Relaxed point defects in AgAlZn6Te2S6 (Fmm2)

Each is one defect in a periodic cell, named by the atoms that it adds and removes. Nearby atoms may have rearranged, and its site needn't be the most stable one. Unless it was free, the lattice is the bulk crystal's, which may come from another functional.

Al in place of one S atom (Ag3Al4S17Te6Zn18, charge -3), relaxed in r2SCAN:
48
Lattice="0 7.9539 -5.5851 0 7.9539 5.5851 11.9898 0 -5.5851" pbc="T T T"
S 9.83 7.985 -9.696
Zn 9.857 5.93 -8.461
Zn 9.797 10.009 -8.44
S 8.023 5.87 -7.044
S 7.971 10.026 -7.045
S 11.86 13.993 -6.837
Ag 7.995 7.947 -5.614
Zn 7.938 4.15 -5.503
Zn 8.046 11.749 -5.508
Al 11.964 7.942 -5.397
Al 4.021 7.956 -5.4
Ag 0.092 8.159 -5.447
S 5.968 3.983 -4.231
S 9.87 3.97 -4.223
S 10.09 7.839 -4.155
S 5.897 8.06 -4.159
S 6.117 11.926 -4.219
S 10.021 11.923 -4.246
S 2.216 7.85 -4.086
Zn 5.821 6 -2.99
Zn 10.164 9.903 -2.998
Zn 6.138 2.008 -2.87
Zn 2.224 5.86 -2.882
Zn 2.447 9.997 -2.894
Zn 10.234 5.849 -2.842
Zn 5.762 10.047 -2.842
Zn 6.194 13.836 -2.845
S 4.087 5.893 -1.568
S 11.896 10.006 -1.574
Te 3.987 2.047 -1.442
Te 0.012 5.906 -1.433
Te 7.984 5.947 -1.44
Te 0.027 9.934 -1.445
Te 8.021 9.954 -1.44
Te 3.971 13.915 -1.449
S 4.136 9.862 -1.248
Zn 3.995 11.755 0.02
Zn 0.016 12.102 0.017
Ag 3.919 7.743 0.143
Zn 0.011 3.636 0.182
Zn 3.987 4.312 0.188
Al 7.992 7.95 0.212
S 2.006 11.925 1.312
Al 1.999 3.97 1.411
S 6.162 7.909 1.482
S 1.786 8.05 1.493
Zn 1.552 5.905 2.674
Zn 1.769 10.036 2.698

Al in place of one S atom (Ag3Al4S17Te6Zn18, charge +2, atomic moments summing to 0.5 μB), relaxed in r2SCAN:
48
Lattice="0 7.9539 -5.5851 0 7.9539 5.5851 11.9898 0 -5.5851" pbc="T T T"
S 9.84 7.961 -9.638
Zn 9.766 5.866 -8.437
Zn 9.712 9.985 -8.369
S 7.983 5.889 -7.039
S 7.891 10.005 -6.999
Ag 7.937 7.925 -5.584
Zn 7.933 11.775 -5.551
Zn 7.989 4.184 -5.506
Al 11.988 7.856 -5.47
Al 3.983 7.975 -5.364
Ag 0.003 7.837 -5.324
Zn 11.988 3.885 -5.099
S 9.998 11.966 -4.319
S 6.001 4.001 -4.229
S 10.129 7.875 -4.217
S 5.989 11.944 -4.227
S 9.924 3.997 -4.097
S 2.152 7.958 -4.053
S 5.846 8.002 -4.129
Zn 10.139 9.948 -3.22
Zn 6.137 2.065 -2.889
Zn 2.233 5.861 -2.855
Zn 5.779 5.96 -2.916
Zn 5.855 10.015 -2.885
Zn 6.215 13.905 -2.91
Zn 10.14 5.964 -2.803
Zn 2.283 9.992 -2.804
S 4.012 5.889 -1.457
Te 0.01 9.929 -1.462
Te 3.828 2.038 -1.445
Te 0.008 5.725 -1.438
Te 7.952 5.985 -1.42
S 4.093 10.004 -1.419
Te 8.172 9.988 -1.448
Te 4.045 13.938 -1.419
Al 0.009 1.934 -1.252
Ag 4.063 7.925 -0.002
Zn 4.06 11.774 0.031
Zn 0 12.135 -0.013
Zn 4.005 4.187 0.078
Al 8.004 7.976 0.222
S 1.994 11.96 1.262
S 1.864 7.871 1.358
S 2.065 4.013 1.483
S 6.146 7.997 1.464
Zn 1.863 9.941 2.354
Zn 1.852 5.972 2.782
S 0 6.023 4.15

Al in place of one S atom (Ag3Al4S17Te6Zn18, charge +4, atomic moments summing to 0.4 μB), loosely relaxed in r2SCAN:
48
Lattice="0 7.9539 -5.5851 0 7.9539 5.5851 11.9898 0 -5.5851" pbc="T T T"
S 9.803 7.926 -9.638
Zn 9.78 5.883 -8.433
Zn 9.695 9.926 -8.422
S 8.029 5.91 -6.984
S 7.945 10.026 -6.96
Te 11.942 9.965 -7.015
Zn 11.405 3.828 -5.706
Ag 8.035 7.95 -5.572
Zn 7.893 4.197 -5.486
Zn 8.119 11.783 -5.493
Al 4.152 7.904 -5.339
Al 11.968 7.969 -5.345
S 5.931 4.029 -4.187
S 2.148 7.947 -4.195
S 10.075 11.922 -4.191
S 9.827 3.948 -4.133
S 10.128 7.921 -4.114
S 5.955 8.006 -4.1
S 6.175 11.987 -4.146
Zn 6.373 2.102 -2.987
Zn 10.007 9.931 -3.007
Zn 10.139 5.927 -2.884
Zn 5.864 5.998 -2.9
Zn 5.874 10.006 -2.888
Zn 6.304 13.98 -2.857
Zn 2.223 5.624 -2.71
Zn 2.222 9.51 -2.448
S 11.963 5.808 -1.501
S 4.044 6.059 -1.468
S 4.085 10.096 -1.467
Te 4.064 13.923 -1.45
Te 0.039 5.932 -1.383
Te 8.003 5.954 -1.401
Te 8.013 10.003 -1.38
Te 3.873 2.11 -1.263
Zn 4.707 4.363 -0.199
Ag 11.675 7.786 -0.058
Ag 4.068 8.093 0.045
Zn 4.016 11.786 0.075
Zn 0.015 12.099 0.087
Al 1.63 1.956 0.219
Al 7.97 7.964 0.227
S 2.016 11.944 1.309
S 1.899 8.054 1.424
S 6.117 8.023 1.502
Zn 1.778 10.053 2.564
Zn 1.804 6.527 3.092
S 0.005 9.946 4.152

Al in place of one S atom (Ag3Al4S17Te6Zn18, charge -2, atomic moments summing to 0.5 μB), loosely relaxed in r2SCAN:
48
Lattice="0 7.9539 -5.5851 0 7.9539 5.5851 11.9898 0 -5.5851" pbc="T T T"
S 9.838 7.96 -9.685
Zn 9.852 5.915 -8.442
Zn 9.791 9.991 -8.432
S 8.016 5.879 -7.035
S 7.976 10.014 -7.03
Ag 7.996 7.943 -5.581
Zn 7.902 4.148 -5.512
Ag 0.044 8.06 -5.488
Zn 8.082 11.756 -5.521
Al 4.012 7.922 -5.413
Al 11.972 7.973 -5.414
Zn 11.889 3.675 -5.33
S 5.933 3.983 -4.233
S 9.82 3.979 -4.195
S 5.873 7.991 -4.152
S 6.169 11.914 -4.196
S 10.049 11.928 -4.241
S 2.191 7.789 -4.118
S 10.116 7.909 -4.148
Zn 2.38 9.891 -3.02
Zn 6.144 2.034 -2.853
Zn 10.218 5.899 -2.862
Zn 5.793 5.963 -2.926
Zn 10.191 9.943 -2.934
Zn 5.774 9.998 -2.866
Zn 6.205 13.86 -2.854
Zn 2.233 5.84 -2.829
S 4.07 5.869 -1.474
Te 0.049 9.946 -1.482
S 11.915 10.023 -1.485
Te 3.96 13.908 -1.49
Te 3.992 2.046 -1.402
Te 0.011 5.896 -1.398
Te 7.991 5.956 -1.438
S 11.931 5.992 -1.361
S 4.061 9.906 -1.363
Te 8.009 9.947 -1.436
Zn 3.972 11.748 0.005
Zn 0.033 12.108 0.014
Ag 3.963 7.838 0.095
Al 7.993 7.95 0.227
Zn 4.101 4.25 0.259
S 2.005 11.923 1.336
Al 1.997 3.977 1.37
S 6.153 7.944 1.488
S 1.81 8.117 1.455
Zn 1.62 6.015 2.555
Zn 1.766 10.054 2.749

Al in place of one Te atom (Ag3Al4S18Te5Zn18, charge +1), relaxed in r2SCAN:
48
Lattice="0 7.9539 -5.5851 0 7.9539 5.5851 11.9898 0 -5.5851" pbc="T T T"
S 9.868 7.928 -9.822
Zn 9.907 10.021 -8.747
Zn 9.783 5.981 -8.432
Al 11.981 9.827 -7.108
S 8.268 9.98 -7.081
S 11.986 2.099 -6.966
S 7.983 5.944 -7.029
Te 11.986 6.276 -6.993
S 11.987 13.516 -7.011
Zn 11.986 3.954 -5.6
Zn 7.923 4.187 -5.557
Ag 8.022 7.976 -5.504
Zn 8.017 11.699 -5.521
Al 4.03 7.933 -5.402
Al 11.985 8.225 -5.087
S 9.98 4.053 -4.343
S 5.978 3.944 -4.219
S 2.113 7.932 -4.228
S 6.01 11.883 -4.218
S 5.854 7.944 -4.11
S 9.965 11.916 -4.138
S 10.096 7.941 -3.943
Zn 2.097 10.028 -3.16
Zn 6.365 2.014 -2.863
Zn 5.773 5.899 -2.888
Zn 5.627 9.956 -2.864
Zn 6.216 13.847 -2.894
Zn 10.167 5.853 -2.82
Zn 2.197 5.982 -2.836
Zn 10.14 9.991 -2.755
S 3.725 9.984 -1.492
Te 4.129 2.018 -1.426
S 4.002 5.945 -1.441
Te 7.965 5.893 -1.417
Te 7.87 9.966 -1.43
Te 4.028 13.845 -1.418
Zn 4.067 4.192 0.034
Ag 3.972 7.976 0.081
Zn 3.967 11.701 0.077
Al 7.948 7.933 0.183
Zn 0 12.059 0.357
S 2.003 4.058 1.242
S 6.132 7.948 1.484
S 2.017 11.911 1.459
S 1.89 7.942 1.636
Zn 1.817 5.858 2.759
Zn 1.847 9.985 2.836
Ag -0.001 7.796 5.422

Al in place of one Te atom (Ag3Al4S18Te5Zn18, charge +3), loosely relaxed in r2SCAN:
48
Lattice="0 7.9539 -5.5851 0 7.9539 5.5851 11.9898 0 -5.5851" pbc="T T T"
S 9.901 7.896 -9.721
Zn 9.714 5.911 -8.44
Zn 9.853 9.842 -8.447
Te 11.984 6.061 -7.08
S 7.988 5.917 -6.975
S 8.115 9.984 -7.014
Zn 7.745 4.137 -5.605
Ag 0.006 7.908 -5.555
Ag 7.86 7.966 -5.531
Zn 8.004 11.717 -5.513
Al 3.981 7.961 -5.341
Al 11.985 7.661 -5.13
S 5.945 3.949 -4.171
S 10.14 3.944 -4.176
S 6.05 11.894 -4.166
S 9.988 11.911 -4.191
S 2.086 7.894 -4.118
S 5.814 7.955 -4.068
S 10.079 7.992 -4.127
Zn 5.765 5.92 -2.87
Zn 10.026 5.997 -2.884
Zn 6.222 13.867 -2.86
Zn 6.283 2.005 -2.836
Zn 2.269 5.906 -2.836
Zn 2.108 9.848 -2.84
Zn 5.698 9.96 -2.828
Zn 10.169 9.998 -2.815
Al 0.005 11.461 -2.652
S 0.004 13.563 -1.57
Te 4.033 1.999 -1.417
S 4.007 5.92 -1.39
Te 7.958 5.93 -1.39
Te 7.96 9.947 -1.419
S 11.988 9.933 -1.444
S 3.865 9.987 -1.426
Te 4.033 13.883 -1.385
Zn 0.007 3.825 -0.118
Zn 4.259 4.141 -0.018
Ag 4.133 7.97 0.053
Zn 3.983 11.714 0.08
Al 7.995 7.956 0.24
Zn 0.002 12.308 0.397
S 1.862 3.961 1.403
S 1.907 8.003 1.446
S 2 11.909 1.403
S 6.173 7.947 1.522
Zn 1.97 6.01 2.687
Zn 1.819 9.997 2.77

Al in place of one Te atom (Ag3Al4S18Te5Zn18, charge +5), loosely relaxed in r2SCAN:
48
Lattice="0 7.9539 -5.5851 0 7.9539 5.5851 11.9898 0 -5.5851" pbc="T T T"
Ag 11.988 8.049 -10.944
S 9.851 7.801 -9.702
Zn 9.416 9.761 -8.647
Zn 9.7 5.827 -8.375
Te 11.987 5.968 -7.024
S 8.011 9.948 -6.965
S 7.967 5.899 -6.948
Zn 7.417 4.111 -5.748
Ag 7.845 7.92 -5.516
Zn 8.044 11.691 -5.485
Al 4.024 7.89 -5.357
Al 11.985 7.57 -5.08
S 10.058 8.01 -4.17
S 9.996 11.895 -4.181
S 10.178 3.816 -4.062
S 5.855 3.91 -4.134
S 2.13 7.812 -4.111
S 5.828 7.938 -4.062
S 6.13 11.862 -4.127
Zn 2.574 9.767 -3.053
Zn 5.714 5.92 -2.914
Zn 6.266 13.872 -2.896
Zn 6.18 1.965 -2.798
Zn 2.28 5.84 -2.783
Zn 9.945 6.206 -2.765
Zn 5.809 9.915 -2.801
Zn 10.165 9.989 -2.83
S 11.985 9.825 -1.486
S 0.003 13.685 -1.476
Te 3.972 1.965 -1.371
S 4.02 5.9 -1.368
Te 7.884 5.862 -1.391
S 3.982 9.949 -1.376
Te 8.022 9.909 -1.373
Te 4.101 13.827 -1.39
Zn 0.009 3.681 -0.183
Zn 4.562 4.118 -0.15
Ag 4.152 7.918 0.062
Zn 3.942 11.698 0.097
Al 7.95 7.883 0.232
Zn 0.003 12.397 0.527
S 1.927 8.016 1.406
S 1.995 11.896 1.414
S 1.816 3.824 1.525
S 6.152 7.935 1.535
Al 0.004 4.101 2.656
Zn 2.052 6.212 2.81
Zn 1.818 9.988 2.756

Al in place of one Te atom (Ag3Al4S18Te5Zn18, charge -1), loosely relaxed in r2SCAN:
48
Lattice="0 7.9539 -5.5851 0 7.9539 5.5851 11.9898 0 -5.5851" pbc="T T T"
S 9.815 7.917 -9.808
Zn 9.824 5.975 -8.476
Zn 9.852 9.968 -8.387
Al 11.986 9.827 -7.392
S 8.005 5.932 -7.054
S 7.939 10 -7.068
S 11.988 13.468 -6.957
S 11.985 2.131 -6.944
Zn 7.988 4.215 -5.524
Ag 8.105 7.984 -5.536
Zn 8.002 11.708 -5.53
Al 4.037 7.925 -5.393
Zn 11.987 11.618 -5.381
Al 11.984 8.449 -5.182
S 9.963 4.029 -4.289
S 5.979 3.995 -4.245
S 2.169 7.919 -4.216
S 6.01 11.938 -4.243
S 9.968 11.898 -4.17
S 5.895 7.944 -4.143
S 10.147 7.962 -3.969
Zn 6.173 2.038 -2.916
Zn 5.778 5.922 -2.884
Zn 2.164 5.97 -2.892
Zn 5.812 9.989 -2.911
Zn 6.21 13.871 -2.881
Zn 10.235 5.848 -2.844
Zn 2.129 9.977 -2.8
Zn 10.167 10 -2.763
S 3.981 5.933 -1.472
S 4.041 10.001 -1.483
Te 4.034 2.026 -1.398
Te 7.986 5.912 -1.448
Te -0.001 6.317 -1.404
Te 7.96 9.983 -1.392
Te 4.007 13.866 -1.448
Ag 0.001 15.752 -0.107
Ag 3.883 7.985 0.048
Zn 0.005 3.977 0.068
Zn 4.009 4.213 0.056
Zn 3.991 11.708 0.055
Al 7.94 7.924 0.193
S 2.034 4.04 1.298
S 6.087 7.942 1.448
S 2.019 11.889 1.415
S 1.837 7.963 1.611
Zn 1.756 5.854 2.742
Zn 1.814 9.994 2.821

Al in place of one Te atom (Ag3Al4S18Te5Zn18, charge -3), relaxed in r2SCAN:
48
Lattice="0 7.9539 -5.5851 0 7.9539 5.5851 11.9898 0 -5.5851" pbc="T T T"
S 9.786 7.913 -9.703
Zn 9.788 5.905 -8.459
Zn 9.955 9.965 -8.246
Al 11.988 9.957 -7.086
S 7.967 5.924 -7.025
Te 11.988 5.913 -7.002
S 7.918 10.02 -7.037
Zn 11.983 11.878 -5.743
Zn 8.031 4.191 -5.51
Ag 0.001 7.992 -5.457
Ag 8.073 7.991 -5.54
Al 11.985 8.155 -5.484
Zn 7.993 11.726 -5.502
Al 4.001 7.922 -5.369
S 6.007 3.979 -4.233
S 9.964 4.008 -4.242
S 5.981 11.931 -4.23
S 9.919 11.943 -4.203
S 2.198 7.913 -4.11
S 5.876 7.95 -4.132
S 10.146 7.923 -4.088
Zn 6.149 2.041 -2.855
Zn 2.192 5.898 -2.872
Zn 5.789 5.913 -2.882
Zn 10.262 5.908 -2.889
Zn 5.841 9.99 -2.869
Zn 10.231 9.98 -2.94
Zn 6.192 13.868 -2.874
Zn 2.038 9.974 -2.652
S 4.079 10.021 -1.454
S 11.987 10.004 -1.452
Te 3.945 2.009 -1.41
S 4.016 5.922 -1.444
Te 7.993 5.923 -1.447
Te 8.042 9.959 -1.412
Te 3.996 13.88 -1.446
Ag 3.918 7.99 0.039
Zn 0.004 3.797 0.091
Zn 3.961 4.199 0.08
Zn 3.996 11.727 0.081
Al 7.974 7.92 0.217
S 2.026 4.015 1.347
S 2.067 11.937 1.38
S 1.842 7.925 1.489
S 6.107 7.954 1.464
Zn 1.75 9.979 2.639
Zn 1.729 5.916 2.691
S 0.001 5.99 4.174

Al in place of one Te atom (Ag3Al4S18Te5Zn18, charge +2, atomic moments summing to 0.5 μB), loosely relaxed in r2SCAN:
48
Lattice="0 7.9539 -5.5851 0 7.9539 5.5851 11.9898 0 -5.5851" pbc="T T T"
S 9.851 7.833 -9.753
Zn 9.526 9.802 -8.635
Zn 9.84 5.791 -8.456
S 8.012 5.924 -7.038
Te 11.948 6.249 -6.967
S 8.025 9.938 -6.998
Zn 7.406 4.187 -5.781
Ag 7.995 7.908 -5.452
Ag 0.014 8.13 -5.456
Zn 8.033 11.711 -5.499
Al 3.995 7.942 -5.332
Al 11.954 8.395 -5.33
S 10.021 11.842 -4.246
S 6.054 11.918 -4.19
S 5.862 3.954 -4.146
S 2.111 7.917 -4.092
S 5.847 7.954 -4.081
S 10.136 7.973 -4.045
S 10.427 3.794 -3.941
Zn 5.759 9.977 -2.864
Zn 6.204 13.893 -2.876
Zn 6.195 1.975 -2.827
Zn 2.11 5.872 -2.839
Zn 5.741 5.949 -2.845
Zn 10.248 6.019 -2.772
Zn 2.179 9.834 -2.77
Zn 10.158 9.993 -2.816
Al 0.278 11.561 -2.582
Te 7.999 5.881 -1.459
Te 4.011 2.012 -1.367
S 0.009 2.101 -1.437
S 3.942 5.899 -1.437
Te 7.98 9.941 -1.374
S 3.965 10.001 -1.417
S 0.11 13.525 -1.423
Te 4.014 13.882 -1.399
Zn 0.118 3.948 -0.11
Zn 4.177 4.181 0.038
Ag 4.006 7.937 0.042
Zn 3.884 11.717 0.118
Al 7.948 7.878 0.204
Zn 0.019 11.178 0.162
S 2.006 4.075 1.363
S 1.858 8.065 1.447
S 1.932 11.884 1.383
S 6.118 7.941 1.477
Zn 1.884 6.129 2.688
Zn 1.844 10.004 2.763

Al in place of one Te atom (Ag3Al4S18Te5Zn18, charge +4, atomic moments summing to 0.4 μB), loosely relaxed in r2SCAN:
48
Lattice="0 7.9539 -5.5851 0 7.9539 5.5851 11.9898 0 -5.5851" pbc="T T T"
S 9.87 7.847 -9.697
Zn 9.52 9.826 -8.607
Zn 9.719 5.853 -8.402
S 7.974 5.912 -6.971
Te 11.988 5.992 -7.036
S 8.027 9.957 -6.975
Zn 7.471 4.126 -5.737
Ag 7.872 7.928 -5.51
Ag -0.001 7.976 -5.46
Zn 8.043 11.703 -5.49
Al 3.999 7.909 -5.352
Al 11.984 7.604 -5.099
S 10.006 11.894 -4.19
S 5.878 3.936 -4.14
S 2.112 7.851 -4.106
S 5.824 7.942 -4.075
S 10.071 7.987 -4.133
S 6.109 11.881 -4.142
S 10.205 3.877 -4.041
Zn 2.465 9.829 -3.015
Zn 5.749 5.935 -2.884
Zn 6.239 13.885 -2.885
Zn 6.208 1.981 -2.815
Zn 2.259 5.847 -2.824
Zn 10.009 6.061 -2.83
Zn 5.779 9.928 -2.825
Zn 10.185 9.989 -2.823
Al 0.002 11.682 -2.621
S 0.001 13.695 -1.497
Te 3.987 1.977 -1.389
S 4.005 5.914 -1.393
Te 7.932 5.884 -1.395
Te 8.005 9.922 -1.395
S 11.986 9.898 -1.443
S 3.964 9.952 -1.39
Te 4.062 13.844 -1.397
Zn 0.004 3.749 -0.094
Zn 4.512 4.136 -0.146
Ag 4.116 7.925 0.076
Zn 3.954 11.704 0.088
Al 7.976 7.905 0.235
Zn 0.003 12.299 0.388
S 1.911 7.99 1.448
S 1.988 11.883 1.392
S 1.789 3.882 1.542
S 6.158 7.945 1.519
Zn 1.983 6.062 2.747
Zn 1.802 9.989 2.765

Al in place of one Te atom (Ag3Al4S18Te5Zn18, charge -2, atomic moments summing to 0.5 μB), relaxed in r2SCAN:
48
Lattice="0 7.9539 -5.5851 0 7.9539 5.5851 11.9898 0 -5.5851" pbc="T T T"
S 9.807 7.921 -9.746
Zn 9.822 5.933 -8.473
Zn 9.903 9.981 -8.316
Al 11.986 9.938 -7.223
S 7.926 10.01 -7.056
S 11.987 2.072 -6.984
S 7.995 5.931 -7.048
S 11.986 13.702 -6.979
Zn 8.003 4.205 -5.524
Ag 8.095 7.988 -5.539
Zn 8.004 11.716 -5.521
Zn 11.987 11.724 -5.516
Al 4.012 7.932 -5.374
Al 11.984 8.295 -5.352
S 9.952 4.017 -4.268
S 5.988 3.993 -4.241
S 6.002 11.942 -4.236
S 9.954 11.914 -4.192
S 2.178 7.928 -4.15
S 5.884 7.943 -4.139
S 10.151 7.948 -4.034
Zn 6.163 2.041 -2.895
Zn 2.166 5.932 -2.885
Zn 5.787 5.919 -2.874
Zn 10.247 5.882 -2.875
Zn 5.823 9.989 -2.902
Zn 6.198 13.874 -2.87
Zn 10.201 9.986 -2.846
Zn 2.083 9.995 -2.72
S 3.992 5.928 -1.462
S 4.064 10.011 -1.47
Te 3.993 2.021 -1.407
Te 7.998 5.925 -1.441
Te 0.002 6.068 -1.392
Te 7.997 9.973 -1.409
Te 3.995 13.879 -1.441
Ag 3.898 7.988 0.043
Ag 0.003 15.825 -0.012
Zn 0 3.875 0.073
Zn 3.99 4.208 0.068
Zn 3.985 11.717 0.066
Al 7.966 7.931 0.21
S 2.035 4.027 1.318
S 2.031 11.908 1.397
S 1.835 7.945 1.543
S 6.1 7.947 1.454
Zn 1.738 5.885 2.709
Zn 1.784 9.978 2.737

Al in place of one Ag atom (Ag2Al4S18Te6Zn18, charge +2), loosely relaxed in r2SCAN:
48
Lattice="0 7.9539 -5.5851 0 7.9539 5.5851 11.9898 0 -5.5851" pbc="T T T"
S 10.065 7.957 -9.842
Zn 9.808 5.847 -8.438
Zn 9.81 10.055 -8.441
S 8.017 5.942 -7.042
Te 11.985 5.904 -6.997
S 8.018 9.968 -7.042
Te 11.986 10.008 -6.998
S 11.981 1.889 -6.875
S 11.981 14.022 -6.875
Zn 7.995 4.206 -5.518
Ag 7.906 7.953 -5.501
Zn 7.994 11.703 -5.519
Al 3.93 7.956 -5.433
Al 11.984 7.956 -5.372
S 5.994 3.982 -4.242
S 10.003 4.017 -4.194
S 1.916 7.957 -4.249
S 5.994 11.929 -4.241
S 10.004 11.892 -4.195
S 5.734 7.956 -4.111
S 10.125 7.955 -4.121
Zn 6.239 2.051 -2.894
Zn 5.745 5.907 -2.897
Zn 10.149 5.973 -2.861
Zn 10.149 9.936 -2.861
Zn 5.745 10.003 -2.896
Zn 6.238 13.858 -2.894
Zn 2.172 5.84 -2.846
Zn 2.172 10.064 -2.85
S 3.965 5.943 -1.458
S 3.965 9.965 -1.458
Te 4.012 2.042 -1.433
Te 7.978 5.916 -1.432
Te 7.977 9.995 -1.431
Te 4.012 13.869 -1.433
Zn 4.001 4.207 0.065
Ag 4.077 7.952 0.085
Zn 4.002 11.702 0.063
Zn 0.004 3.807 0.165
Al 8.044 7.956 0.154
Zn 0.004 12.104 0.164
S 1.99 4.026 1.391
S 1.99 11.884 1.391
S 1.855 7.955 1.466
S 6.245 7.955 1.478
Zn 1.833 5.974 2.728
Zn 1.833 9.935 2.727
Al 0 7.956 5.563

Al in place of one Ag atom (Ag2Al4S18Te6Zn18, charge +1, atomic moments summing to 0.4 μB), loosely relaxed in r2SCAN:
48
Lattice="0 7.9539 -5.5851 0 7.9539 5.5851 11.9898 0 -5.5851" pbc="T T T"
Al 11.985 7.959 -11.092
S 9.934 7.956 -9.815
Zn 9.791 5.872 -8.455
Zn 9.793 10.035 -8.456
S 8.005 5.928 -7.042
S 8.006 9.981 -7.042
Zn 7.992 4.2 -5.512
Ag 7.948 7.953 -5.523
Zn 7.992 11.71 -5.512
Al 4.014 7.955 -5.401
Al 11.984 7.956 -5.378
S 5.992 3.983 -4.238
S 9.999 4.002 -4.201
S 2.045 7.955 -4.232
S 5.992 11.926 -4.238
S 9.999 11.909 -4.2
S 5.829 7.955 -4.105
S 10.13 7.954 -4.121
Zn 6.222 2.048 -2.892
Zn 2.19 5.866 -2.872
Zn 5.765 5.91 -2.889
Zn 10.164 5.964 -2.872
Zn 10.165 9.944 -2.874
Zn 2.189 10.04 -2.873
Zn 5.765 9.998 -2.887
Zn 6.221 13.86 -2.892
S 3.974 5.929 -1.46
S 3.974 9.98 -1.459
Te 4.009 2.033 -1.428
Te 0 5.897 -1.417
Te 7.982 5.92 -1.427
Te 0 10.014 -1.417
Te 7.983 9.991 -1.426
Te 4.009 13.878 -1.428
S 11.983 6.096 -1.307
S 11.983 9.816 -1.31
Zn 3.999 4.199 0.069
Ag 4.036 7.952 0.061
Zn 3.999 11.71 0.069
Zn 0.003 3.774 0.151
Al 7.966 7.955 0.183
Zn 0.003 12.136 0.151
S 1.992 4.012 1.384
S 1.991 11.898 1.384
S 1.851 7.953 1.462
S 6.154 7.955 1.482
Zn 1.818 5.969 2.717
Zn 1.817 9.939 2.715

Al in place of one Zn atom (Ag3Al4S18Te6Zn17, charge +1), loosely relaxed in r2SCAN:
48
Lattice="0 7.9539 -5.5851 0 7.9539 5.5851 11.9898 0 -5.5851" pbc="T T T"
S 9.853 7.935 -9.708
Zn 9.754 5.903 -8.473
Zn 9.795 9.934 -8.443
S 7.999 5.906 -7.016
S 8.002 10.009 -7.04
Zn 7.97 4.151 -5.542
Ag 0.008 7.953 -5.524
Ag 7.995 7.966 -5.546
Zn 7.99 11.735 -5.512
Al 3.999 7.935 -5.377
Al 11.988 7.974 -5.338
S 10.064 3.964 -4.258
S 6.003 3.977 -4.222
S 5.987 11.924 -4.229
S 9.997 11.928 -4.219
S 2.142 7.934 -4.117
S 5.852 7.947 -4.122
S 10.138 7.97 -4.09
Zn 6.218 2.027 -2.887
Zn 2.245 5.898 -2.886
Zn 5.781 5.918 -2.878
Zn 2.198 9.937 -2.857
Zn 5.777 9.982 -2.889
Zn 10.174 10.006 -2.86
Zn 6.21 13.862 -2.869
Zn 10.208 5.955 -2.837
S 3.991 10.009 -1.455
Te 4.012 1.997 -1.434
S 0.003 2.111 -1.386
Te 0.007 5.939 -1.418
S 3.998 5.909 -1.432
Te 7.996 5.924 -1.438
Te 0.005 9.958 -1.42
Te 7.989 9.958 -1.431
S 0.003 13.859 -1.421
Te 3.999 13.874 -1.437
Zn 4.026 4.146 0.031
Ag 4.006 7.968 0.04
Al 0.005 3.822 0.071
Zn 4.01 11.733 0.072
Zn 0.006 12.113 0.086
Al 7.988 7.936 0.21
S 1.93 3.974 1.334
S 2.002 11.922 1.365
S 6.142 7.94 1.472
S 1.855 7.975 1.485
Zn 1.784 5.96 2.739
Zn 1.823 10.007 2.718
